Relaxed structures from a DFT study of Ga on S's site in free-standing monolayer 2H-WS2

They can include metastable forms and reference structures, such as a clean host or a free molecule. Learned potentials proposed many of the starting structures, and made any amorphous part.

A slab (GaS71W36, net moment 1 μB), relaxed in HSE06:
108
Lattice="18.9535 0 0 -9.4768 16.4142 0 0 0 19" pbc="T T F"
S 0.002 1.838 7.359
S 3.193 1.826 7.421
S 15.764 1.826 7.416
S -1.589 4.561 7.436
S 1.592 4.556 7.441
S 6.332 1.824 7.487
S 9.479 1.823 7.499
S 12.625 1.824 7.485
S 4.75 4.565 7.489
S 7.903 4.564 7.507
S 11.054 4.564 7.506
S 14.206 4.566 7.487
S -3.163 7.292 7.498
S 0.002 7.288 7.49
S 3.167 7.29 7.5
S 6.325 7.3 7.514
S 9.479 7.302 7.52
S 12.633 7.301 7.513
S -4.743 10.03 7.515
S -1.58 10.023 7.505
S 1.584 10.023 7.506
S 4.747 10.029 7.515
S 7.903 10.036 7.522
S 11.055 10.036 7.522
S -6.327 12.768 7.507
S -3.158 12.757 7.502
S 0.002 12.756 7.502
S 3.163 12.756 7.502
S 6.332 12.768 7.506
S 9.479 12.771 7.511
S -7.918 15.505 7.456
S -4.726 15.49 7.476
S -1.573 15.494 7.494
S 1.578 15.494 7.493
S 4.731 15.49 7.475
S 7.924 15.505 7.455
W 1.581 2.672 8.933
W 17.374 2.677 8.927
W 3.152 0.016 9.003
W 6.319 -0.001 9.042
W 12.639 -0.001 9.041
W 15.807 0.017 9.001
W 0.003 0.104 8.969
W 4.737 2.731 9.031
W 14.222 2.731 9.029
W 0.001 5.429 9.01
W 3.156 5.449 9.038
W 15.801 5.45 9.035
W 7.899 2.733 9.057
W 11.059 2.733 9.056
W 6.32 5.469 9.063
W 9.479 5.472 9.07
W 12.638 5.469 9.061
W -4.735 8.201 9.069
W -1.577 8.19 9.055
W 1.581 8.19 9.055
W 4.739 8.201 9.07
W 7.899 8.211 9.079
W 11.058 8.211 9.078
W -3.157 10.937 9.066
W 0.002 10.933 9.062
W 3.162 10.937 9.066
W -6.319 10.951 9.074
W 6.324 10.951 9.074
W 9.479 10.954 9.079
W -7.906 13.705 9.056
W -4.74 13.681 9.052
W -1.578 13.674 9.057
W 1.583 13.674 9.056
W 4.745 13.682 9.051
W 7.91 13.706 9.056
W 0.003 16.41 9.054
S -1.548 4.459 10.548
S 3.111 1.812 10.563
S 6.306 1.819 10.602
S 9.48 1.818 10.614
S 12.653 1.82 10.601
S 15.849 1.815 10.56
S 1.548 4.459 10.551
S 4.728 4.543 10.603
S 14.23 4.543 10.6
S 7.896 4.552 10.622
S 11.062 4.552 10.621
S 0.002 7.245 10.593
S -3.146 7.265 10.611
S 3.15 7.265 10.612
S 6.315 7.288 10.629
S 9.479 7.294 10.634
S 12.643 7.288 10.628
S -4.735 10.029 10.627
S -1.575 10.014 10.618
S 1.58 10.014 10.618
S 4.739 10.029 10.627
S 7.899 10.04 10.636
S 11.059 10.04 10.636
S -6.324 12.793 10.618
S -3.161 12.77 10.616
S 0.003 12.762 10.616
S 3.166 12.77 10.615
S 6.328 12.794 10.618
S 9.479 12.798 10.624
S -4.757 15.519 10.588
S -1.583 15.502 10.609
S 1.589 15.502 10.608
S 4.763 15.52 10.586
S -7.927 15.599 10.566
S 7.932 15.602 10.565
Ga 0.011 1.945 11.641

A slab (GaS71W36, charge -1, net moment 2 μB), relaxed in HSE06:
108
Lattice="18.9535 0 0 -9.4768 16.4142 0 0 0 19" pbc="T T F"
S 0.001 1.823 7.482
S 3.174 1.822 7.528
S 15.782 1.823 7.527
S -1.585 4.571 7.527
S 1.586 4.571 7.528
S -7.889 15.491 7.528
S 7.891 15.491 7.528
S 6.323 1.825 7.577
S 9.478 1.824 7.589
S 12.633 1.825 7.577
S 4.743 4.561 7.575
S 7.899 4.559 7.591
S 11.056 4.559 7.591
S 14.212 4.561 7.575
S -3.161 7.297 7.577
S 0.001 7.302 7.568
S 3.163 7.297 7.577
S 6.32 7.296 7.591
S 9.478 7.295 7.596
S 12.636 7.296 7.591
S -4.738 10.03 7.589
S -1.579 10.033 7.583
S 1.581 10.033 7.583
S 4.74 10.03 7.589
S 7.898 10.029 7.591
S 11.057 10.029 7.591
S -6.316 12.762 7.577
S -3.156 12.764 7.583
S 0.001 12.766 7.585
S 3.158 12.764 7.583
S 6.318 12.762 7.577
S 9.478 12.762 7.575
S -4.731 15.498 7.567
S -1.576 15.501 7.583
S 1.578 15.501 7.583
S 4.733 15.499 7.568
W 0.001 0.029 9.043
W -1.554 2.721 9.042
W 1.555 2.72 9.043
W 3.145 0.008 9.098
W 6.315 0 9.133
W 9.478 -0.001 9.143
W 12.64 0 9.133
W 15.811 0.009 9.099
W 4.727 2.732 9.121
W 7.895 2.733 9.145
W 11.061 2.733 9.145
W 14.228 2.732 9.121
W -3.149 5.462 9.121
W 0.001 5.453 9.099
W 3.151 5.462 9.121
W 6.315 5.469 9.144
W 12.64 5.469 9.144
W -4.734 8.205 9.145
W -1.577 8.203 9.133
W 1.579 8.203 9.133
W 4.736 8.205 9.145
W -6.317 10.946 9.145
W -3.157 10.943 9.143
W 0.001 10.942 9.142
W 3.159 10.943 9.143
W 6.319 10.946 9.145
W 9.478 10.947 9.144
W -7.899 13.69 9.121
W -4.739 13.681 9.133
W -1.579 13.678 9.142
W 1.581 13.678 9.142
W 4.741 13.681 9.133
W 7.901 13.69 9.121
W 9.478 5.47 9.151
W 7.897 8.207 9.151
W 11.058 8.207 9.151
S 3.093 1.824 10.652
S 6.299 1.822 10.691
S 9.478 1.821 10.702
S 12.657 1.822 10.691
S 15.862 1.825 10.653
S -1.546 4.501 10.653
S 1.548 4.501 10.653
S 4.721 4.548 10.685
S 14.234 4.549 10.685
S 7.892 4.555 10.704
S 11.063 4.555 10.704
S -3.147 7.278 10.691
S 0.001 7.268 10.676
S 3.148 7.278 10.691
S 6.313 7.291 10.704
S 9.478 7.295 10.709
S 12.643 7.291 10.704
S -4.736 10.031 10.702
S -1.577 10.024 10.697
S 1.579 10.024 10.697
S 4.738 10.031 10.702
S 7.898 10.037 10.704
S 11.057 10.037 10.704
S -6.326 12.784 10.691
S -3.163 12.771 10.697
S 0.001 12.766 10.7
S 3.165 12.771 10.697
S 6.328 12.784 10.691
S 9.478 12.787 10.685
S -4.76 15.515 10.675
S -1.585 15.504 10.697
S 1.587 15.504 10.697
S 4.762 15.515 10.676
S -7.93 15.559 10.652
S 7.933 15.559 10.653
Ga -0.001 1.824 11.518

A slab (GaS71W36, charge -2, net moment 1 μB), relaxed in HSE06:
108
Lattice="18.9535 0 0 -9.4768 16.4142 0 0 0 19" pbc="T T F"
S -0.008 1.827 7.575
S 3.176 1.813 7.603
S 6.322 1.821 7.641
S 9.474 1.823 7.648
S 12.624 1.822 7.635
S 15.766 1.82 7.594
S 1.571 4.548 7.618
S -1.591 4.591 7.592
S 4.732 4.556 7.647
S 11.046 4.561 7.648
S 14.201 4.568 7.628
S -3.163 7.308 7.634
S 0.001 7.295 7.636
S 3.156 7.289 7.65
S 12.629 7.302 7.648
S -4.738 10.034 7.647
S -1.574 10.033 7.644
S -6.312 12.762 7.639
S -3.147 12.76 7.641
S 0.008 12.763 7.648
S 6.322 12.772 7.649
S 9.476 12.771 7.645
S -7.876 15.487 7.599
S -4.716 15.49 7.622
S -1.568 15.497 7.642
S 1.582 15.498 7.645
S 4.742 15.503 7.637
S 7.904 15.514 7.617
S 7.89 4.559 7.655
S 6.312 7.295 7.66
S 9.47 7.298 7.658
S 1.584 10.03 7.651
S 4.74 10.03 7.659
S 7.894 10.034 7.659
S 11.053 10.035 7.653
S 3.163 12.765 7.651
W 0.059 0.038 9.136
W 1.565 2.668 9.142
W 17.363 2.749 9.108
W 12.639 0 9.195
W 15.806 0.027 9.174
W 4.73 2.722 9.19
W 7.894 2.731 9.207
W 11.055 2.734 9.203
W 14.213 2.736 9.174
W -3.16 5.476 9.174
W -0.021 5.453 9.173
W 3.142 5.455 9.193
W 6.308 5.466 9.211
W 9.471 5.471 9.211
W 12.631 5.474 9.198
W -4.738 8.21 9.202
W -1.578 8.207 9.195
W 1.576 8.202 9.203
W 4.731 8.203 9.214
W 7.892 8.209 9.216
W 11.053 8.211 9.211
W -6.315 10.947 9.205
W -3.153 10.941 9.203
W 0.003 10.941 9.206
W 3.16 10.943 9.212
W 6.318 10.951 9.214
W 9.477 10.952 9.209
W -7.888 13.689 9.188
W -4.728 13.675 9.192
W -1.572 13.675 9.202
W 1.584 13.678 9.206
W 4.743 13.685 9.203
W 7.904 13.7 9.191
W -6.307 16.404 9.166
W -3.152 16.407 9.193
W 0.004 16.411 9.204
S 3.115 1.796 10.738
S 15.842 1.848 10.722
S -1.576 4.514 10.724
S 1.54 4.483 10.723
S 14.224 4.555 10.736
S -3.153 7.284 10.75
S -0.006 7.268 10.744
S -7.895 15.549 10.738
S -4.74 15.502 10.741
S 4.762 15.522 10.744
S 7.95 15.573 10.72
S 6.305 1.814 10.755
S 9.478 1.82 10.762
S 12.65 1.825 10.75
S 4.715 4.541 10.753
S 7.889 4.553 10.767
S 11.058 4.558 10.761
S 3.143 7.274 10.762
S 6.309 7.29 10.77
S 9.475 7.296 10.769
S 12.638 7.294 10.76
S -4.735 10.032 10.761
S -1.577 10.024 10.76
S 1.578 10.024 10.765
S 4.737 10.032 10.77
S 7.898 10.04 10.77
S 11.058 10.04 10.765
S -6.315 12.781 10.754
S -3.155 12.766 10.757
S 0.004 12.765 10.763
S 3.166 12.772 10.765
S 6.33 12.791 10.761
S 9.482 12.793 10.751
S -1.577 15.499 10.758
S 1.589 15.504 10.76
Ga -0.058 1.849 11.425

A slab (GaS71W36, charge +1), relaxed in rev-vdW-DF2:
108
Lattice="19.0394 0 0 -9.5197 16.4886 0 0 0 19" pbc="T T F"
S 0.002 1.831 7.224
S 3.176 1.852 7.33
S 15.868 1.853 7.33
S -1.603 4.569 7.33
S 1.607 4.57 7.33
S -7.949 15.561 7.33
S 7.953 15.561 7.33
S 6.348 1.841 7.395
S 9.522 1.838 7.407
S 12.696 1.841 7.394
S 4.769 4.584 7.393
S 7.937 4.583 7.412
S 11.106 4.583 7.411
S 14.275 4.584 7.393
S -3.179 7.322 7.395
S 0.002 7.331 7.376
S 3.183 7.322 7.395
S 6.352 7.328 7.412
S 9.522 7.328 7.417
S 12.691 7.328 7.411
S -4.763 10.073 7.407
S -1.588 10.075 7.396
S 1.592 10.074 7.396
S 4.768 10.072 7.407
S 7.937 10.072 7.411
S 11.107 10.073 7.412
S -6.353 12.82 7.395
S -3.174 12.822 7.396
S 0.002 12.824 7.397
S 3.178 12.822 7.396
S 6.357 12.82 7.395
S 9.522 12.816 7.393
S -4.755 15.57 7.376
S -1.584 15.576 7.396
S 1.588 15.576 7.396
S 4.759 15.571 7.376
W 0.002 0.074 8.847
W -1.519 2.71 8.848
W 1.524 2.71 8.847
W 3.143 0.018 8.912
W 15.901 0.018 8.912
W 0.002 5.458 8.912
W 6.338 0.005 8.963
W 9.522 0.002 8.975
W 12.705 0.005 8.963
W 4.74 2.749 8.958
W 7.929 2.748 8.982
W 11.114 2.748 8.982
W 14.303 2.749 8.958
W -3.162 5.476 8.958
W 3.166 5.476 8.958
W 6.345 5.494 8.984
W 9.522 5.495 8.992
W 12.698 5.494 8.984
W -4.756 8.238 8.982
W -1.584 8.232 8.963
W 1.588 8.232 8.963
W 4.76 8.238 8.982
W 7.935 8.244 8.992
W 11.109 8.244 8.992
W -6.348 10.996 8.982
W -3.173 10.991 8.975
W 0.002 10.988 8.97
W 3.177 10.991 8.975
W 6.352 10.996 8.982
W 9.522 10.995 8.984
W -4.768 13.746 8.964
W -1.588 13.742 8.971
W 1.592 13.742 8.97
W 4.772 13.746 8.963
W -7.943 13.758 8.958
W 7.947 13.758 8.958
S 3.077 1.829 10.482
S 6.322 1.83 10.543
S 12.721 1.83 10.542
S 15.966 1.829 10.482
S -1.533 4.496 10.482
S 1.537 4.495 10.482
S 4.744 4.569 10.544
S 14.3 4.569 10.544
S -3.157 7.306 10.543
S 0.002 7.284 10.517
S 3.161 7.306 10.543
S -1.582 10.065 10.544
S 1.587 10.065 10.543
S -6.356 12.847 10.543
S -3.18 12.831 10.544
S 0.002 12.824 10.544
S 3.184 12.831 10.543
S 6.361 12.847 10.543
S 9.522 12.845 10.544
S -4.796 15.594 10.518
S -1.595 15.576 10.544
S 1.599 15.576 10.544
S 4.8 15.594 10.517
S -7.978 15.659 10.482
S 7.982 15.658 10.482
S 9.522 1.83 10.555
S 7.929 4.575 10.563
S 11.114 4.575 10.563
S 6.342 7.325 10.563
S 9.522 7.328 10.569
S 12.702 7.324 10.563
S -4.756 10.077 10.555
S 4.76 10.077 10.555
S 7.934 10.083 10.563
S 11.109 10.083 10.563
Ga -0.004 1.841 11.776

A slab (GaS161W81, charge +1), relaxed in r2SCAN+rVV10:
243
Lattice="28.5298 0 0 -14.2649 24.7075 0 0 0 19" pbc="T T F"
S -0.002 1.831 7.269
S 3.173 1.849 7.374
S 25.36 1.852 7.377
S -1.604 4.564 7.377
S 1.601 4.568 7.374
S 4.763 4.58 7.446
S 23.767 4.58 7.446
S -0.001 7.324 7.43
S 14.265 21.038 7.446
S -12.696 23.78 7.375
S -9.506 23.79 7.43
S 9.507 23.792 7.43
S 12.696 23.783 7.375
S 6.339 1.839 7.451
S 9.51 1.835 7.478
S 12.68 1.834 7.489
S 15.85 1.834 7.489
S 19.02 1.835 7.477
S 22.191 1.839 7.45
S 7.928 4.579 7.475
S 11.096 4.579 7.491
S 14.265 4.579 7.495
S 17.433 4.579 7.49
S 20.601 4.579 7.475
S -3.177 7.316 7.451
S 3.176 7.316 7.451
S 6.345 7.322 7.475
S 9.513 7.323 7.491
S 12.681 7.323 7.499
S 15.849 7.323 7.499
S 19.017 7.323 7.491
S 22.185 7.322 7.475
S -4.759 10.063 7.477
S -1.588 10.066 7.463
S 1.588 10.065 7.463
S 4.759 10.063 7.478
S 7.928 10.066 7.491
S 11.097 10.066 7.499
S 14.265 10.066 7.502
S 17.433 10.066 7.499
S 20.601 10.066 7.49
S -6.344 12.809 7.488
S -3.173 12.81 7.48
S 0 12.811 7.476
S 3.173 12.81 7.48
S 6.343 12.809 7.489
S 9.513 12.81 7.496
S 12.681 12.81 7.499
S 15.849 12.81 7.499
S 19.017 12.81 7.495
S -7.929 15.555 7.488
S -4.758 15.555 7.486
S -1.586 15.556 7.483
S 1.586 15.556 7.483
S 4.758 15.555 7.486
S 7.928 15.555 7.489
S 11.097 15.554 7.491
S 14.265 15.553 7.491
S 17.433 15.554 7.491
S -9.515 18.299 7.478
S -6.343 18.3 7.48
S -3.171 18.301 7.483
S 0 18.302 7.484
S 3.171 18.301 7.483
S 6.343 18.3 7.48
S 9.514 18.3 7.478
S 12.681 18.297 7.475
S 15.848 18.297 7.475
S -11.103 21.043 7.451
S -7.927 21.044 7.463
S -4.756 21.048 7.476
S -1.585 21.049 7.483
S 1.585 21.049 7.483
S 4.756 21.048 7.476
S 7.927 21.045 7.462
S 11.103 21.044 7.45
S -6.339 23.796 7.463
S -3.17 23.796 7.48
S 0 23.796 7.486
S 3.17 23.796 7.48
S 6.339 23.796 7.462
W 3.135 0.02 8.947
W 25.396 0.022 8.948
W 0.002 0.075 8.876
W -1.521 2.709 8.882
W 1.52 2.706 8.873
W -0.002 5.449 8.948
W 6.324 0.007 9.008
W 9.501 0.003 9.036
W 12.677 0.002 9.047
W 15.853 0.002 9.047
W 19.028 0.003 9.036
W 22.206 0.008 9.008
W 4.73 2.747 8.996
W 7.912 2.746 9.032
W 11.09 2.746 9.049
W 17.44 2.746 9.049
W 20.618 2.746 9.031
W 23.801 2.746 8.995
W -3.158 5.468 8.996
W 3.157 5.467 8.995
W 6.332 5.486 9.03
W 9.505 5.489 9.049
W 19.025 5.489 9.049
W 22.197 5.486 9.029
W -4.749 8.224 9.031
W -1.584 8.219 9.008
W 1.583 8.218 9.008
W 4.749 8.224 9.032
W 7.921 8.232 9.049
W 20.608 8.232 9.049
W -6.338 10.976 9.048
W -3.169 10.972 9.036
W 0 10.97 9.028
W 3.168 10.972 9.036
W 6.338 10.976 9.049
W -4.755 13.723 9.047
W -1.585 13.721 9.042
W 1.585 13.721 9.042
W 4.755 13.723 9.048
W -9.513 16.476 9.049
W -6.343 16.473 9.047
W -3.172 16.471 9.046
W 0 16.47 9.045
W 3.172 16.471 9.046
W 6.343 16.473 9.047
W 9.513 16.476 9.049
W 12.681 16.477 9.049
W 15.849 16.476 9.049
W -11.102 19.227 9.032
W -7.932 19.223 9.036
W -4.76 19.22 9.042
W -1.587 19.218 9.045
W 1.587 19.218 9.045
W 4.76 19.22 9.042
W 7.932 19.223 9.036
W 11.102 19.229 9.031
W 14.265 19.226 9.03
W -12.694 21.983 8.996
W -9.524 21.972 9.009
W -6.349 21.968 9.028
W -3.175 21.965 9.042
W 0 21.964 9.046
W 3.175 21.965 9.042
W 6.349 21.968 9.028
W 9.524 21.973 9.008
W 12.694 21.985 8.995
W 14.265 2.746 9.054
W 12.678 5.491 9.059
W 15.851 5.491 9.059
W 11.093 8.235 9.06
W 14.265 8.236 9.064
W 17.436 8.235 9.06
W 9.509 10.98 9.059
W 12.68 10.981 9.064
W 15.85 10.981 9.064
W 19.021 10.98 9.059
W -7.926 13.726 9.054
W 7.926 13.726 9.054
W 11.095 13.728 9.059
W 14.265 13.728 9.06
W 17.434 13.728 9.059
S 3.065 1.826 10.505
S 25.464 1.83 10.504
S -1.532 4.486 10.505
S 1.53 4.484 10.503
S -0.001 7.267 10.546
S -9.556 23.819 10.546
S 9.556 23.82 10.546
S -12.729 23.885 10.505
S 12.732 23.885 10.503
S 6.303 1.83 10.574
S 9.493 1.83 10.601
S 12.675 1.83 10.613
S 15.855 1.83 10.613
S 19.037 1.83 10.601
S 22.228 1.83 10.574
S 4.729 4.561 10.571
S 7.909 4.57 10.6
S 11.087 4.573 10.615
S 14.265 4.573 10.62
S 17.443 4.572 10.615
S 20.621 4.569 10.6
S 23.801 4.56 10.571
S -3.151 7.288 10.574
S 3.15 7.287 10.574
S 6.326 7.31 10.6
S 9.502 7.316 10.616
S 12.677 7.319 10.624
S 15.853 7.318 10.624
S 19.028 7.316 10.616
S 22.203 7.31 10.6
S -1.58 10.041 10.585
S 1.579 10.04 10.585
S -4.746 10.051 10.601
S 4.746 10.051 10.601
S 7.918 10.061 10.615
S 11.091 10.065 10.624
S 14.265 10.066 10.627
S 17.438 10.065 10.624
S 20.611 10.061 10.615
S -6.337 12.807 10.612
S -3.167 12.801 10.604
S 0 12.797 10.599
S 3.167 12.8 10.604
S 6.336 12.807 10.613
S 9.508 12.813 10.62
S 12.679 12.815 10.624
S 15.85 12.815 10.624
S 19.022 12.813 10.62
S -7.927 15.561 10.612
S -4.756 15.556 10.609
S -1.585 15.552 10.606
S 1.585 15.552 10.606
S 4.756 15.556 10.609
S 7.927 15.562 10.613
S 11.096 15.565 10.615
S 14.265 15.566 10.616
S 17.434 15.565 10.615
S -9.518 18.317 10.601
S -6.348 18.31 10.604
S -3.174 18.304 10.606
S 0 18.302 10.607
S 3.174 18.304 10.606
S 6.348 18.31 10.604
S 9.518 18.318 10.601
S 12.682 18.319 10.6
S 15.847 18.319 10.6
S -1.589 21.05 10.606
S 1.589 21.05 10.606
S -11.114 21.079 10.574
S -7.944 21.064 10.585
S -4.768 21.054 10.599
S 4.768 21.055 10.599
S 7.945 21.065 10.585
S 11.114 21.081 10.573
S 14.264 21.077 10.571
S -6.365 23.801 10.585
S -3.181 23.795 10.604
S 0 23.794 10.609
S 3.181 23.795 10.604
S 6.365 23.801 10.585
Ga 0.238 1.747 11.731

A slab (GaS71W36, net moment 1 μB), relaxed in rev-vdW-DF2:
108
Lattice="19.0394 0 0 -9.5197 16.4886 0 0 0 19" pbc="T T F"
S 0.016 1.824 7.346
S 3.177 1.844 7.431
S 15.882 1.848 7.446
S -1.592 4.556 7.448
S 1.607 4.603 7.412
S 7.925 15.544 7.413
S -7.944 15.566 7.434
S 6.348 1.839 7.49
S 9.523 1.837 7.505
S 12.702 1.84 7.496
S 4.772 4.585 7.479
S 7.942 4.581 7.505
S 11.115 4.58 7.512
S 14.286 4.576 7.501
S -3.175 7.316 7.498
S -0.003 7.34 7.467
S 3.182 7.337 7.477
S 6.355 7.329 7.497
S 9.528 7.324 7.511
S 12.698 7.322 7.513
S -4.763 10.071 7.507
S -1.594 10.079 7.494
S 1.584 10.082 7.485
S 4.762 10.076 7.49
S 7.937 10.07 7.498
S 11.11 10.069 7.506
S -6.353 12.822 7.492
S -3.181 12.826 7.497
S -0.008 12.828 7.493
S 3.166 12.823 7.484
S 6.343 12.813 7.478
S 9.522 12.813 7.481
S -4.767 15.577 7.482
S -1.592 15.577 7.496
S 1.58 15.577 7.492
S 4.747 15.568 7.466
W 18.984 0.04 8.944
W 1.532 2.774 8.942
W 3.135 0.023 9.02
W -1.491 2.687 8.979
W 4.741 2.754 9.045
W 0.014 5.477 9.011
W 3.169 5.494 9.038
W 7.932 13.746 9.04
W 11.091 13.756 9.047
W 6.367 16.486 9.01
W 6.333 0.007 9.064
W 9.517 0.002 9.074
W 12.699 0 9.06
W 7.929 2.748 9.077
W 11.117 2.745 9.082
W 14.31 2.741 9.063
W -3.152 5.472 9.064
W 6.347 5.497 9.07
W 9.525 5.493 9.086
W 12.706 5.489 9.086
W -4.752 8.236 9.083
W -1.584 8.237 9.061
W 1.587 8.242 9.051
W 4.76 8.244 9.066
W 7.936 8.243 9.079
W 11.112 8.242 9.087
W -6.349 10.997 9.079
W -3.176 10.994 9.075
W -0.003 10.992 9.065
W 3.172 10.993 9.062
W 6.347 10.993 9.066
W 9.519 10.993 9.072
W -4.773 13.749 9.064
W -1.594 13.744 9.07
W 1.585 13.742 9.064
W 4.761 13.741 9.05
S 6.317 1.836 10.638
S 12.722 1.824 10.643
S 15.968 1.808 10.591
S 3.073 1.856 10.575
S -1.515 4.498 10.59
S 1.555 4.538 10.588
S 4.742 4.577 10.627
S 14.31 4.562 10.648
S -3.151 7.306 10.644
S 0.006 7.299 10.613
S 3.164 7.316 10.627
S 6.341 7.327 10.648
S -1.584 10.07 10.641
S 1.585 10.069 10.634
S 4.757 10.078 10.64
S 7.931 10.082 10.648
S -6.365 12.849 10.639
S -3.185 12.834 10.644
S -0.002 12.825 10.641
S 3.178 12.829 10.633
S 6.351 12.839 10.628
S 9.513 12.843 10.629
S -4.803 15.598 10.619
S -1.601 15.578 10.644
S 1.593 15.573 10.64
S 4.786 15.581 10.613
S 7.951 15.623 10.589
S -8.005 15.653 10.575
S 9.52 1.83 10.652
S 7.927 4.578 10.654
S 11.116 4.573 10.661
S 9.521 7.328 10.66
S 12.704 7.323 10.661
S -4.758 10.077 10.653
S 11.105 10.083 10.655
Ga 0.075 1.801 11.654
